Relaxed surfaces of MgHgZn2S4 (I-42m)

Miller indices refer to the conventional cell with roughly a = 5.6 Å, c = 11.4 Å. A slab's termination, or an adsorbate's site, needn't be the most stable one. Unless it was free, the lattice is the bulk crystal's, which may come from another functional.

A (110) slab (3 Hg, 3 Mg, 12 S and 6 Zn atoms), relaxed in r2SCAN with the first 8 atoms held:
24
Lattice="6.8921 0 0 -2.4328 6.4485 0 0 0 24.1937" pbc="T T F"
S 3.496 2.349 11.08
Zn 3.446 0 11.153
Zn -1.216 3.224 11.153
S -1.166 5.573 11.227
Mg 0 0 13.114
S -0.193 2.427 13.114
Hg 2.23 3.224 13.114
S 2.12 5.772 13.114
S -1.136 5.551 6.986
S 3.456 2.376 7.149
Zn 3.18 0.189 7.684
Zn 5.405 3.407 7.684
Hg -2.347 6.389 9.035
Mg 2.264 3.2 9.108
S -0.072 2.501 9.234
S 2.094 5.633 9.234
S -1.156 5.566 14.998
Zn -1.187 3.213 15.131
Zn 1.034 6.425 15.131
S 3.507 2.341 15.163
Hg 6.59 0.209 16.598
Mg 1.971 3.403 16.657
S -0.194 2.604 17.128
S 1.954 5.711 17.128

A (102) slab (6 Hg, 6 Mg, 24 S and 12 Zn atoms), relaxed in r2SCAN:
48
Lattice="5.5439 0 0 0 15.858 0 0 0 24.4741" pbc="T T F"
S 4.387 9.961 6.993
S 4.18 1.912 7.158
S 4.027 6.23 7.202
S 4.087 14.038 7.255
Hg 5.144 4.098 7.672
Mg 5.309 12.052 7.668
Zn 5.245 0.036 7.815
Zn 5.27 8.024 7.763
Hg 2.91 10.074 9.014
S 1.498 0.063 9.212
Mg 2.816 2.11 9.165
Zn 2.828 6.083 9.191
Zn 2.849 13.995 9.209
S 1.432 7.98 9.269
S 1.504 4.158 9.381
S 1.432 12.128 9.375
S 4.297 6.078 11.076
S 4.194 13.919 11.164
S 4.143 2.294 11.251
Zn 0.083 4.131 11.269
Mg 0.073 8.131 11.306
S 4.248 10.139 11.293
Zn 0.073 12.039 11.322
Hg 0.039 0.196 11.361
Hg 2.811 6.148 13.113
Zn 2.855 2.213 13.205
S 1.371 4.05 13.223
Zn 2.845 10.163 13.152
S 1.476 12.063 13.181
Mg 2.845 14.071 13.168
S 1.422 8.283 13.31
S 1.525 0.266 13.398
S 4.276 2.186 15.093
S 4.204 10.074 15.099
S 4.204 14.222 15.205
Zn 0.056 0.261 15.283
Mg 0.044 4.234 15.309
S 4.27 6.281 15.262
Zn 0.077 8.206 15.265
Hg 0.138 12.128 15.46
Zn 2.473 6.308 16.659
Zn 2.498 14.178 16.711
Hg 2.372 2.246 16.802
Mg 2.537 10.15 16.806
S 1.315 8.164 17.219
S 1.255 0.114 17.272
S 1.408 4.432 17.316
S 1.615 12.241 17.481

A (103) slab (8 Hg, 8 Mg, 32 S and 16 Zn atoms), relaxed in r2SCAN with the first 22 atoms held:
64
Lattice="10.4389 0 0 2.9442 10.6897 0 0 0 26.8105" pbc="T T F"
S 1.479 1.084 11.382
S 2.951 6.429 11.382
Hg 4.55 4.497 11.844
Hg 6.023 9.842 11.844
S 6.914 5.337 12.306
S 8.386 10.682 12.306
Zn 8.298 3.465 12.625
Zn 9.77 8.81 12.625
S 10.501 4.242 12.885
S 11.973 9.587 12.885
Mg 1.606 2.433 13.405
Mg 3.078 7.778 13.405
S 3.859 3.196 13.926
S 5.331 8.541 13.926
Zn 5.354 1.401 14.186
Zn 6.826 6.745 14.186
S 7.501 2.301 14.504
S 8.973 7.645 14.504
Hg 9.101 0.369 14.967
Hg 10.573 5.713 14.967
S 1.025 1.209 15.429
S 2.497 6.554 15.429
S 2.29 0.71 7.522
S 3.888 6.674 7.505
Mg 4.428 9.153 8.04
S 6.264 0.207 8.122
S 7.315 5.293 8.173
Zn 7.057 10.424 8.323
Zn 5.084 4.965 8.409
Hg 9.02 3.79 9.031
S 11.431 4.173 9.03
S 12.698 9.499 9.149
Hg 10.058 8.975 9.227
Zn 2.133 2.172 9.348
Zn 2.857 7.307 9.352
S 6.285 8.625 9.63
S 4.4 3.126 9.671
Mg 7.472 6.584 10.219
Mg 6.068 1.399 10.29
S 8.34 2.019 10.803
S 9.778 7.217 10.843
Zn 9.801 0.17 11.044
Zn 11.328 5.338 11.006
Zn 3.689 4.559 15.801
Zn 5.298 10.01 15.785
S 5.992 5.404 15.938
S 4.581 0.121 16.009
Mg 7.687 3.736 16.533
Mg 9.125 9.066 16.585
S 11.272 10.025 17.144
S 9.964 4.522 17.161
Zn 0.979 2.517 17.459
Zn 3.091 7.22 17.465
Hg 4.805 2.006 17.65
Hg 6.79 6.903 17.651
S 4.768 8.764 17.681
S 2.975 3.653 17.776
Zn 8.455 1.279 18.43
Zn 10.421 6.441 18.432
S 6.895 2.813 18.642
S 8.661 7.888 18.701
Mg 2.723 9.631 18.76
S 10.535 1.3 19.249
S 12.338 7.236 19.331

A (001) slab (3 Hg, 3 Mg, 12 S and 6 Zn atoms), relaxed in r2SCAN:
24
Lattice="5.5439 0 0 0 5.5439 0 0 0 31.3261" pbc="T T F"
Zn 0 2.772 8.239
S 3.989 1.332 8.408
S 1.555 4.212 8.408
Hg 0 0 9.988
Mg 2.772 2.772 9.983
S 1.434 1.444 11.534
S 4.109 4.1 11.534
Zn 2.772 0 12.822
Zn 0 2.772 12.835
S 4.208 1.332 14.124
S 1.336 4.212 14.124
Mg 0 0 15.663
Hg 2.772 2.772 15.663
S 1.336 1.332 17.202
S 4.208 4.212 17.202
Zn 2.772 0 18.504
Zn 0 2.772 18.491
S 4.109 1.444 19.792
S 1.434 4.1 19.792
Hg 0 0 21.339
Mg 2.772 2.772 21.343
S 1.555 1.332 22.918
S 3.989 4.212 22.918
Zn 0 2.772 23.087
